Relaxed point defects in AgMgGaTe3 (Cm)

Each is one defect in a periodic cell, named by the atoms that it adds and removes. Nearby atoms may have rearranged, and its site needn't be the most stable one. Unless it was free, the lattice is the bulk crystal's, which may come from another functional.

Mg in place of one Ag atom (Ag7Ga8Mg9Te24, charge +1), relaxed in r2SCAN+rVV10:
48
Lattice="2.7591 8.8155 -5.7852 2.7591 -8.8155 -5.7852 -12.0248 0 -5.682" pbc="T T T"
Te -3.287 -2.213 -13.923
Te -3.289 2.203 -13.927
Ga -5.862 2.179 -13.553
Ga -5.86 -2.184 -13.55
Te -6.538 -4.387 -12.138
Te -6.544 -0.002 -12.123
Te -6.538 4.382 -12.14
Ag -1.842 2.203 -11.552
Ag -9.229 -4.4 -11.525
Ag -1.839 -2.2 -11.547
Ag -9.235 0.002 -11.497
Ag -9.229 4.406 -11.53
Te -2.575 -4.405 -10.068
Te 4.815 -2.213 -10.103
Te -2.573 0.001 -10.067
Te 4.812 2.214 -10.105
Te -2.576 4.403 -10.067
Mg 2.058 -2.201 -9.664
Mg 2.056 2.191 -9.663
Mg -5.287 -4.394 -9.612
Mg -5.286 -0.004 -9.601
Mg -5.289 4.386 -9.614
Te 1.322 -4.413 -8.186
Te 1.329 -0.005 -8.172
Te 1.321 4.405 -8.188
Te -6.063 -2.204 -8.116
Te -6.062 2.196 -8.115
Ga -1.272 -4.403 -7.851
Ga -1.272 4.396 -7.85
Ga -8.647 -2.253 -7.817
Ga -1.267 -0.003 -7.849
Ga -8.646 2.249 -7.817
Te -1.911 -6.607 -6.4
Te -1.914 -2.204 -6.408
Te -9.292 -0.001 -6.355
Te -1.909 2.198 -6.405
Te -1.911 6.602 -6.4
Ag -4.597 -2.211 -5.757
Ag -4.593 2.213 -5.759
Te 2.059 -2.21 -4.34
Te -5.308 0.001 -4.279
Te 2.062 2.214 -4.343
Mg -0.661 -2.235 -3.907
Mg -0.656 2.227 -3.903
Mg -8.021 -0.007 -3.814
Te -1.433 -0.005 -2.412
Ga -4.06 -0.002 -2.03
Mg -0.007 0 -0.005

Ga in place of one Te atom (Ag8Ga9Mg8Te23, charge +1), relaxed in r2SCAN+rVV10:
48
Lattice="2.7591 8.8155 -5.7852 2.7591 -8.8155 -5.7852 -12.0248 0 -5.682" pbc="T T T"
Mg -2.634 -0.009 -15.337
Te -3.495 -2.151 -13.814
Te -3.477 2.144 -13.821
Ga -6.126 -2.282 -13.419
Ga -6.107 2.275 -13.414
Ga -6.877 0.002 -12.535
Te -6.557 -4.551 -12.086
Te -6.547 4.547 -12.086
Ag -1.936 -2.177 -11.519
Ag -1.929 2.204 -11.521
Te -2.586 -4.471 -10.138
Te -2.589 4.486 -10.133
Te -9.944 -6.595 -10.005
Te -9.877 -2.246 -10.034
Te -9.867 2.241 -10.037
Te -9.95 6.582 -10.014
Te -2.523 0.013 -9.937
Mg 2.114 -2.277 -9.808
Mg 2.12 2.286 -9.809
Mg -5.289 -4.554 -9.561
Mg -5.292 4.554 -9.556
Te -6.067 -2.194 -8.343
Te 1.555 0.004 -8.305
Te -6.066 2.192 -8.342
Te 1.314 -4.408 -8.234
Te 1.315 4.415 -8.235
Ga -1.284 -4.456 -7.916
Mg -4.454 -0.002 -7.945
Ga -1.282 4.46 -7.913
Ga -8.608 -2.155 -7.766
Ga -1.027 0.004 -7.841
Ga -8.607 2.153 -7.765
Te -1.989 -6.636 -6.474
Te -1.992 6.642 -6.472
Te -1.833 -2.199 -6.433
Te -1.828 2.205 -6.427
Te -9.305 -0.001 -6.347
Ag 2.769 -4.444 -5.896
Ag -4.597 -2.155 -5.945
Ag -4.593 2.168 -5.948
Ag 2.78 4.435 -5.904
Ag 2.667 -0.005 -5.806
Te -5.408 0.007 -4.371
Mg -0.606 -2.193 -3.893
Mg -0.595 2.203 -3.891
Te -1.432 0.006 -2.427
Ga -4.039 0.001 -2.154
Ag -0.007 -0.006 -0.042

Ga in place of one Te atom (Ag8Ga9Mg8Te23, charge +3), relaxed in r2SCAN+rVV10:
48
Lattice="2.7591 8.8155 -5.7852 2.7591 -8.8155 -5.7852 -12.0248 0 -5.682" pbc="T T T"
Te -6.956 -2.103 -15.756
Te -7.079 2.149 -15.788
Mg -4.59 0.051 -15.376
Te -3.294 2.097 -13.92
Ga -5.856 2.326 -13.484
Ga -5.882 -2.211 -13.38
Ga 1.447 -0.106 -13.357
Te -6.596 4.487 -12.162
Te -6.491 -4.447 -12.108
Te -6.501 0.045 -12.074
Ag -1.733 -2.131 -11.662
Ag -9.19 0.012 -11.506
Ag -1.903 2.44 -11.511
Ag -9.171 -4.426 -11.449
Te -2.488 0.11 -10.155
Te -2.574 -4.34 -10.109
Mg 2.17 2.173 -9.757
Te -2.642 4.716 -9.789
Mg -5.287 -4.495 -9.584
Mg -5.186 -0.055 -9.609
Mg -5.451 4.367 -9.646
Mg 2.374 -2.206 -9.363
Ga -3.187 7.33 -8.77
Te -5.969 6.718 -8.255
Te -6.078 -2.245 -8.185
Te 1.397 0.05 -8.183
Te -6.077 2.146 -8.198
Te 1.42 4.374 -8.217
Te 1.417 -4.475 -8.134
Ga -1.171 -4.401 -7.949
Ga -8.673 -2.189 -7.864
Ga -1.192 -0.038 -7.933
Ga -8.665 2.219 -7.852
Ga -1.096 4.329 -7.655
Te -1.971 -6.573 -6.457
Te -1.791 -2.226 -6.457
Te -9.157 0.014 -6.418
Te -1.841 2.103 -6.391
Ag -4.414 -2.723 -6.125
Ag -4.458 2.691 -6.116
Te -1.74 6.458 -6.081
Ag 2.745 4.435 -5.788
Te 2.068 -2.199 -4.393
Te 2.061 2.213 -4.375
Mg -0.628 -2.231 -3.904
Mg -0.629 2.178 -3.865
Te -1.574 -0.044 -2.491
Ag 0.101 0.064 -0.304

Ga in place of one Te atom (Ag8Ga9Mg8Te23, charge -3), relaxed in r2SCAN+rVV10:
48
Lattice="2.7591 8.8155 -5.7852 2.7591 -8.8155 -5.7852 -12.0248 0 -5.682" pbc="T T T"
Ga -5.8 -1.965 -13.598
Ga -5.811 1.969 -13.601
Te -6.537 -4.237 -12.161
Ga -6.172 0.003 -12.181
Te -6.536 4.241 -12.16
Ag -1.964 -2.016 -11.616
Ag -1.963 2.022 -11.618
Ag -8.527 0.003 -11.258
Te -3.643 0.005 -10.613
Te -9.878 -6.513 -10.082
Te -9.871 6.523 -10.079
Te -2.501 -4.306 -10.036
Te -2.496 4.311 -10.033
Te -9.954 -2.111 -9.923
Te -9.957 2.115 -9.923
Mg -5.245 -4.232 -9.696
Mg -5.24 4.23 -9.696
Mg 2.251 -2.08 -9.537
Mg -6.256 -0.001 -9.531
Mg 2.246 2.086 -9.534
Ga -1.217 -0.003 -8.738
Te -5.963 -6.496 -8.337
Te -5.954 6.495 -8.339
Te 1.316 -4.399 -8.221
Te 1.32 4.407 -8.215
Te -6.126 2.245 -7.951
Te -6.125 -2.245 -7.95
Te 1.683 0 -7.856
Ga -1.286 -4.388 -7.737
Ga -1.281 4.394 -7.734
Ga -8.729 -2.313 -7.646
Ga -8.729 2.314 -7.647
Te -1.837 -2.144 -6.486
Te -1.833 2.146 -6.489
Te -1.925 -6.661 -6.278
Te -9.321 0.001 -6.296
Te -1.924 6.669 -6.276
Ag 2.785 -4.247 -5.854
Ag 2.788 4.255 -5.846
Ag -4.461 -2.261 -5.659
Ag -4.456 2.271 -5.666
Te -5.244 0.007 -4.252
Mg -0.689 -2.217 -3.955
Mg -0.692 2.223 -3.956
Mg -7.979 0.002 -3.831
Te -1.441 0.003 -2.437
Ga -4.018 0.003 -1.976
Ag -0.034 0.004 -0.027

Ga in place of one Te atom (Ag8Ga9Mg8Te23, charge +2, atomic moments summing to 0.6 μB), loosely relaxed in r2SCAN+rVV10:
48
Lattice="2.7591 8.8155 -5.7852 2.7591 -8.8155 -5.7852 -12.0248 0 -5.682" pbc="T T T"
Mg -2.608 0.003 -15.361
Te -3.468 -2.132 -13.808
Te -3.444 2.154 -13.82
Ga -6.076 -2.335 -13.48
Ga -6.049 2.334 -13.466
Ga -6.913 0.004 -12.641
Te -6.548 -4.547 -12.091
Te -6.54 4.549 -12.084
Ag -1.939 -2.171 -11.498
Ag -1.926 2.197 -11.503
Te -2.576 -4.468 -10.133
Te 4.812 2.226 -10.11
Te -2.585 4.478 -10.129
Te -9.884 -2.253 -10.038
Te -9.873 2.244 -10.044
Te -2.515 0.013 -9.92
Mg 2.055 -2.298 -9.793
Mg 2.066 2.297 -9.79
Mg -5.273 -4.523 -9.556
Mg -5.281 4.548 -9.541
Te -6.068 -2.172 -8.353
Te 1.562 -0.002 -8.296
Te -6.06 2.188 -8.344
Te 1.304 -4.439 -8.217
Te 1.3 4.438 -8.218
Ga -1.296 -4.462 -7.902
Mg -4.432 0.005 -7.903
Ga -1.299 4.456 -7.899
Ga -8.599 -2.146 -7.775
Ga -1.023 -0.001 -7.823
Ga -8.592 2.146 -7.778
Te -2 -6.644 -6.471
Te -2.009 6.639 -6.472
Te -1.842 -2.204 -6.43
Te -9.311 0.002 -6.353
Te -1.837 2.201 -6.424
Ag 2.784 -4.432 -5.902
Ag -4.614 -2.179 -5.95
Ag -4.607 2.18 -5.94
Ag 2.791 4.424 -5.912
Ag 2.689 -0.009 -5.805
Te -5.39 -0.003 -4.378
Te 2.041 6.58 -4.341
Mg -0.624 -2.183 -3.897
Mg -0.612 2.182 -3.893
Te -1.429 -0.001 -2.399
Ga -4.038 -0.004 -2.15
Ag -0.004 -0.002 -0.011

Ga in place of one Te atom (Ag8Ga9Mg8Te23, charge -2, atomic moments summing to 0.6 μB), relaxed in r2SCAN+rVV10:
48
Lattice="2.7591 8.8155 -5.7852 2.7591 -8.8155 -5.7852 -12.0248 0 -5.682" pbc="T T T"
Ga -5.778 -2.035 -13.551
Ga -5.765 2.041 -13.559
Te -6.556 -4.273 -12.154
Ga -6.18 0.013 -12.211
Te -6.551 4.279 -12.147
Ag -1.945 -2.023 -11.606
Ag -1.941 2.052 -11.623
Ag -8.546 -0.029 -11.265
Te -3.599 0.021 -10.629
Te -2.495 -4.302 -10.057
Te -2.499 4.319 -10.054
Te -9.868 -6.528 -10.028
Te -9.869 6.54 -10.024
Te -9.97 -2.119 -9.938
Te -9.942 2.108 -9.947
Mg -5.234 -4.23 -9.703
Mg -5.238 4.245 -9.692
Mg 2.218 -2.124 -9.566
Mg 2.224 2.118 -9.559
Mg -6.215 0.001 -9.533
Ga -1.257 -0.006 -8.609
Te -5.945 -6.485 -8.336
Te -5.952 6.504 -8.324
Te 1.324 -4.427 -8.212
Te 1.319 4.416 -8.197
Te -6.12 -2.241 -7.964
Te -6.118 2.245 -7.961
Te 1.657 -0.006 -7.918
Ga -1.284 -4.401 -7.76
Ga -1.287 4.402 -7.761
Ga -8.722 -2.289 -7.663
Ga -8.717 2.29 -7.659
Te -1.845 -2.154 -6.498
Te -1.845 2.151 -6.503
Te -1.924 -6.656 -6.295
Te -9.327 0.001 -6.299
Te -1.927 6.663 -6.298
Ag 2.726 -8.81 -5.799
Ag 2.768 -4.276 -5.834
Ag 2.773 4.283 -5.822
Ag -4.464 -2.25 -5.669
Ag -4.457 2.267 -5.67
Te -5.247 0.009 -4.256
Mg -0.714 -2.21 -3.954
Mg -0.696 2.197 -3.964
Mg -7.981 0.006 -3.834
Te -1.438 -0.001 -2.421
Ga -4.017 0.003 -1.986

Ga in place of one Ag atom (Ag7Ga9Mg8Te24, charge +2), relaxed in r2SCAN+rVV10:
48
Lattice="2.7591 8.8155 -5.7852 2.7591 -8.8155 -5.7852 -12.0248 0 -5.682" pbc="T T T"
Ga -6.517 -0.001 -17.215
Ga -5.802 -2.141 -13.578
Ga -5.805 2.134 -13.579
Te -6.545 -4.322 -12.168
Te -6.545 4.316 -12.168
Te -6.544 -0.003 -12.143
Ag -1.847 2.202 -11.55
Ag -1.843 -2.199 -11.546
Ag -9.239 0 -11.489
Te -9.908 -6.636 -10.095
Te -2.595 -4.385 -10.055
Te -2.585 0.001 -10.073
Te -2.595 4.386 -10.056
Te -9.908 6.636 -10.093
Mg 2.059 -2.171 -9.686
Mg 2.06 2.166 -9.687
Mg -5.309 -4.334 -9.611
Mg -5.298 -0.004 -9.591
Mg -5.309 4.326 -9.611
Te -6.008 -6.6 -8.169
Te 1.324 -4.389 -8.212
Te 1.335 -0.002 -8.168
Te 1.326 4.383 -8.214
Te -6.004 6.59 -8.166
Te -6.113 -2.175 -8.069
Te -6.111 2.167 -8.067
Ga -1.273 -4.372 -7.851
Ga -1.274 -0.002 -7.857
Ga -1.272 4.364 -7.853
Ga -8.701 -2.299 -7.813
Ga -8.699 2.292 -7.811
Te -1.914 -6.583 -6.397
Te -1.911 -2.186 -6.39
Te -1.91 2.181 -6.389
Te -1.912 6.577 -6.399
Te -9.412 -0.005 -6.314
Ag 2.793 -4.38 -5.883
Ag 2.793 4.38 -5.882
Ag -4.593 -2.24 -5.741
Ag -4.589 2.245 -5.742
Te 2.044 -2.223 -4.352
Te 2.046 2.222 -4.351
Te -5.228 0.002 -4.266
Mg -0.664 -2.234 -3.882
Mg -0.662 2.23 -3.881
Mg -7.963 -0.005 -3.81
Te -1.384 -0.002 -2.275
Ga -4.079 -0.003 -1.96

Ga in place of one Mg atom (Ag16Ga17Mg15Te48, charge +1), relaxed in r2SCAN+rVV10:
96
Lattice="5.5182 8.8155 -11.5704 -5.5182 8.8155 11.5704 12.0248 8.8155 5.682" pbc="T T T"
Te 8.753 10.933 -8.308
Ga 6.105 10.979 -7.91
Te 5.514 13.2 -6.477
Te 12.881 15.424 -6.504
Te 5.487 8.809 -6.448
Ag 2.785 8.815 -5.808
Te 9.449 13.219 -4.389
Mg 14.116 15.42 -3.974
Mg 6.738 8.811 -3.914
Mg 6.732 13.207 -3.936
Te 13.35 13.221 -2.484
Te 5.98 15.422 -2.457
Te 13.35 17.629 -2.505
Te 5.957 6.608 -2.446
Te 5.956 11.014 -2.449
Ga 10.753 13.213 -2.164
Ga 10.757 17.628 -2.161
Ga 3.366 6.629 -2.113
Ga 3.366 10.995 -2.112
Ga 3.405 15.378 -2.079
Te 2.723 4.426 -0.669
Te 2.704 8.811 -0.665
Te 10.116 11.013 -0.727
Te 2.722 13.199 -0.669
Te 10.097 15.428 -0.725
Te 10.095 19.828 -0.727
Te 2.758 17.625 -0.582
Ag 7.422 11.007 -0.075
Ag 7.401 15.437 -0.064
Ag 0.026 4.418 -0.029
Ag 0.025 13.21 -0.031
Te 6.697 8.814 1.424
Te 6.713 13.22 1.41
Te 14.084 15.422 1.356
Te 6.57 17.63 1.439
Te 14.084 19.838 1.356
Mg 4.001 4.411 1.818
Mg 11.369 11.018 1.793
Mg 4.001 13.21 1.817
Mg 11.361 15.423 1.789
Ga 3.957 17.626 1.838
Mg 11.36 19.836 1.787
Mg 3.975 8.813 1.853
Te 10.527 17.631 3.241
Te 3.207 6.588 3.323
Te 10.612 8.814 3.275
Te 3.21 11.037 3.328
Te 10.603 13.221 3.272
Te 3.238 15.504 3.264
Te 10.601 22.038 3.271
Ga 8.015 8.812 3.634
Ga 8.016 13.207 3.629
Ga 8.015 22.048 3.629
Ga 0.613 6.608 3.662
Ga 0.614 11.017 3.663
Ga 0.59 15.457 3.658
Ga 7.951 17.629 3.69
Te -0.029 8.812 5.101
Te 7.364 11.016 5.067
Te -0.003 13.241 5.095
Te 7.348 15.407 5.075
Te 7.345 19.849 5.075
Ag 12.019 17.629 5.633
Ag 4.665 6.612 5.705
Ag 4.668 11.017 5.71
Ag 4.652 15.435 5.699
Ag 4.648 19.827 5.697
Ag -2.712 4.42 5.778
Ag -2.725 8.815 5.757
Ag -2.712 13.211 5.779
Te 11.322 11.022 7.13
Te 11.317 15.43 7.139
Te 11.318 19.828 7.139
Te 11.322 24.237 7.128
Te 3.937 8.813 7.19
Te 3.931 13.227 7.182
Te 3.933 17.63 7.194
Te -3.435 6.628 7.288
Te -3.437 11 7.286
Mg 1.217 8.812 7.62
Mg 8.597 11.022 7.596
Mg 1.213 13.232 7.636
Mg 8.601 15.42 7.601
Mg 8.602 19.837 7.601
Te 0.458 11.016 9.112
Te 7.83 13.222 9.086
Te 7.833 17.629 9.068
Ga 5.234 13.23 9.408
Ga 5.243 17.628 9.411
Ga -2.116 11.061 9.491
Te 4.6 15.429 10.847
Ag 1.881 11.009 11.505
Ag 1.906 15.437 11.499
Ag -5.493 8.815 11.552
Te 1.194 13.223 12.981
Mg 5.854 15.424 13.365

One Ag vacancy (Ag15Ga16Mg16Te48, charge -1), relaxed in r2SCAN+rVV10:
95
Lattice="5.5182 8.8155 -11.5704 -5.5182 8.8155 11.5704 12.0248 8.8155 5.682" pbc="T T T"
Te 8.706 11.006 -8.236
Ga 6.089 11.01 -7.947
Te 5.469 13.214 -6.467
Te 12.866 15.435 -6.492
Te 5.493 8.816 -6.443
Ag 2.792 8.817 -5.799
Ag 10.168 15.419 -5.841
Te 9.429 13.219 -4.342
Mg 14.229 15.434 -4.003
Mg 6.706 8.819 -3.922
Mg 6.698 13.229 -3.931
Te 13.361 13.242 -2.52
Te 5.927 15.438 -2.452
Te 13.361 17.634 -2.516
Te 5.948 6.611 -2.436
Te 5.944 11.027 -2.437
Ga 10.773 17.633 -2.154
Ga 3.351 6.59 -2.074
Ga 3.347 11.047 -2.075
Ga 10.767 13.225 -2.14
Ga 3.329 15.508 -2.071
Te 2.677 4.383 -0.663
Te 10.133 11.014 -0.692
Te 2.678 13.256 -0.663
Te 10.107 15.431 -0.71
Te 2.505 17.636 -0.677
Te 10.105 19.834 -0.712
Te 2.711 8.817 -0.649
Ag 7.425 11.011 -0.063
Ag 7.398 15.433 -0.073
Te -0.624 1.938 1.382
Te 6.702 8.813 1.434
Te 6.68 13.22 1.419
Te 14.072 15.433 1.383
Te -0.627 15.7 1.384
Te 6.639 17.632 1.408
Te 14.071 19.833 1.38
Te -0.695 11.064 1.455
Mg 3.948 4.389 1.848
Mg 3.948 13.244 1.848
Mg 11.348 15.413 1.821
Mg 3.883 17.633 1.77
Mg 11.347 19.85 1.819
Mg 3.978 8.817 1.871
Mg 11.338 10.933 1.875
Te 3.195 6.603 3.336
Te 3.196 11.03 3.338
Te 10.583 13.205 3.296
Te 3.184 15.444 3.331
Te 10.557 17.633 3.28
Te 10.583 22.057 3.296
Te 10.653 8.815 3.5
Ga 8.069 8.817 3.624
Ga 7.991 13.207 3.638
Ga 0.569 15.439 3.623
Ga 7.958 17.632 3.621
Ga 7.991 22.056 3.64
Ga 0.598 6.605 3.685
Ga 0.598 11.029 3.685
Te -0.051 8.817 5.115
Te 7.349 11.015 5.08
Te -0.049 13.236 5.102
Te 7.337 15.424 5.065
Te 7.339 19.839 5.068
Ag 4.65 11.03 5.729
Ag 4.631 15.431 5.71
Ag 12.02 17.637 5.682
Ag 4.634 19.838 5.715
Ag -2.75 4.41 5.771
Ag -2.754 8.821 5.776
Ag 11.977 13.085 5.755
Ag -2.749 13.227 5.772
Ag 11.98 22.19 5.752
Te 11.327 15.394 7.139
Te 3.92 8.817 7.212
Te 3.91 13.232 7.223
Te 3.914 17.634 7.217
Mg 1.196 8.818 7.646
Mg 8.714 11.014 7.566
Mg 1.179 13.223 7.638
Mg 8.603 15.424 7.582
Mg 8.606 19.842 7.584
Te 7.842 13.206 9.047
Te 0.409 11.014 9.116
Te 7.83 17.634 9.053
Ga 5.248 13.223 9.425
Ga 5.237 17.633 9.423
Ga -2.189 10.948 9.5
Te 4.614 15.433 10.872
Ag 1.878 11.016 11.495
Ag 1.91 15.432 11.507
Te 8.543 15.426 12.944
Te 8.542 19.843 12.945
Te 1.161 13.226 12.991
Mg 5.819 15.512 13.442

Mg in place of one Ga atom (Ag16Ga15Mg17Te48, charge -1), relaxed in r2SCAN+rVV10:
96
Lattice="5.5182 8.8155 -11.5704 -5.5182 8.8155 11.5704 12.0248 8.8155 5.682" pbc="T T T"
Te 8.724 11.004 -8.244
Ga 6.138 11.017 -7.896
Te 5.488 8.813 -6.457
Te 5.49 13.221 -6.464
Te 12.882 15.455 -6.502
Ag 2.788 8.817 -5.803
Ag 10.17 11.05 -5.85
Te 2.089 6.603 -4.318
Te 2.087 11.03 -4.32
Te 9.43 13.242 -4.346
Mg 14.115 15.428 -3.979
Mg 6.743 8.812 -3.937
Mg 6.713 13.219 -3.934
Te 5.968 11.012 -2.453
Te 13.35 13.245 -2.47
Te 5.946 15.418 -2.471
Te 13.345 17.631 -2.498
Te 5.971 6.614 -2.45
Ga 3.378 6.613 -2.097
Ga 3.375 11.014 -2.099
Ga 10.756 13.243 -2.141
Ga 3.362 15.429 -2.106
Ga 10.75 17.629 -2.133
Te 2.731 4.404 -0.663
Te 2.758 8.813 -0.653
Te 10.123 11.014 -0.73
Te 2.73 13.221 -0.663
Te 10.105 15.43 -0.695
Te 2.673 17.629 -0.695
Te 10.103 19.828 -0.695
Ag 7.427 11.023 -0.072
Ag 7.399 15.432 -0.075
Ag 0.023 4.42 -0.033
Ag 0.047 8.818 -0.037
Ag 0.021 13.212 -0.034
Te 6.615 17.628 1.341
Te 6.699 8.816 1.412
Te 6.71 13.217 1.429
Te -0.7 11.009 1.466
Mg 11.357 11.023 1.798
Mg 11.391 15.452 1.823
Mg 3.973 17.628 1.798
Mg 11.389 19.808 1.822
Mg 3.993 4.393 1.856
Mg 3.988 8.813 1.864
Mg 3.994 13.233 1.855
Te 3.206 6.603 3.33
Te 10.585 8.816 3.265
Te 3.209 11.024 3.33
Te 10.59 13.221 3.268
Te 3.202 15.437 3.325
Te 10.677 17.631 3.26
Te 10.589 22.041 3.267
Ga 7.998 8.815 3.632
Ga 0.612 6.61 3.671
Ga 0.614 11.016 3.672
Ga 7.996 13.212 3.668
Ga 0.616 15.424 3.674
Mg 7.978 17.629 3.658
Ga 7.994 22.049 3.668
Te -0.025 8.813 5.116
Te 7.363 10.991 5.068
Te -0.028 13.22 5.107
Te 7.347 15.305 5.127
Te 7.348 19.954 5.126
Ag 4.665 6.609 5.715
Ag -2.729 8.817 5.748
Ag 12.015 8.815 5.661
Ag 4.666 11.02 5.717
Ag 4.651 15.397 5.719
Ag -2.718 4.42 5.78
Ag -2.718 13.216 5.779
Te 11.32 11.029 7.147
Te 11.324 15.438 7.147
Te 11.318 24.231 7.147
Te 3.934 8.814 7.21
Te 3.913 13.203 7.225
Te 3.945 17.63 7.184
Mg 1.212 8.812 7.644
Mg 8.598 11.016 7.59
Mg 1.196 13.224 7.636
Mg 8.595 15.38 7.59
Mg 8.595 19.878 7.589
Te 7.847 17.63 9.038
Te 0.426 11.024 9.096
Te 7.832 13.197 9.102
Ga 5.237 13.199 9.431
Ga 5.255 17.628 9.401
Ga -2.158 11.012 9.462
Te 4.605 15.428 10.843
Ag 1.877 11.011 11.495
Ag 1.911 15.423 11.503
Te 8.56 15.436 12.931
Te 8.558 19.828 12.928
Te 1.19 13.227 12.998
Mg 5.841 15.422 13.369
